Relaxed crystal structures

PbNiO3 (Pnma), relaxed in r2SCAN+U:
{"group": "Pbnm", "cell": {"a": 5.239, "b": 5.433, "c": 7.942}, "sites": [["Pb", "4c", 0.9705, 0.0618, 0.25], ["Ni", "4b", 0.5, 0, 0], ["O", "4c", 0.1333, 0.4334, 0.25], ["O", "8d", 0.6945, 0.3031, 0.0732]]}

NiRhO(AsO4) (C2/c), relaxed in r2SCAN+U:
{"group": "C2/c", "cell": {"a": 7.866, "b": 7.892, "c": 7.181, "beta": 122.15}, "sites": [["Ni", "4a", 0, 0, 0], ["Rh", "4d", 0.25, 0.25, 0.5], ["As", "4e", 0, 0.6209, 0.25], ["O", "4e", 0, 0.1293, 0.25], ["O", "8f", 0.0684, 0.7572, 0.1205], ["O", "8f", 0.2971, -0.0012, 0.0902]]}

NiRhVO5 (C2/c), relaxed in r2SCAN+U:
{"group": "C2/c", "cell": {"a": 7.845, "b": 7.894, "c": 7.342, "beta": 122.44}, "sites": [["Ni", "4a", 0, 0, 0], ["Rh", "4d", 0.25, 0.25, 0.5], ["V", "4e", 0, 0.6248, 0.25], ["O", "4e", 0, 0.1278, 0.25], ["O", "8f", 0.0676, 0.7564, 0.1128], ["O", "8f", 0.3008, 0.9924, 0.0964]]}

NiVO(AsO4) (C2/c), relaxed in r2SCAN+U:
{"group": "C2/c", "cell": {"a": 7.712, "b": 7.844, "c": 7.327, "beta": 122.54}, "sites": [["Ni", "4a", 0, 0, 0], ["V", "4d", 0.25, 0.25, 0.5], ["As", "4e", 0, 0.6307, 0.25], ["O", "4e", 0, 0.1454, 0.25], ["O", "8f", 0.0879, 0.7647, 0.1378], ["O", "8f", 0.3001, 0.0085, 0.0751]]}
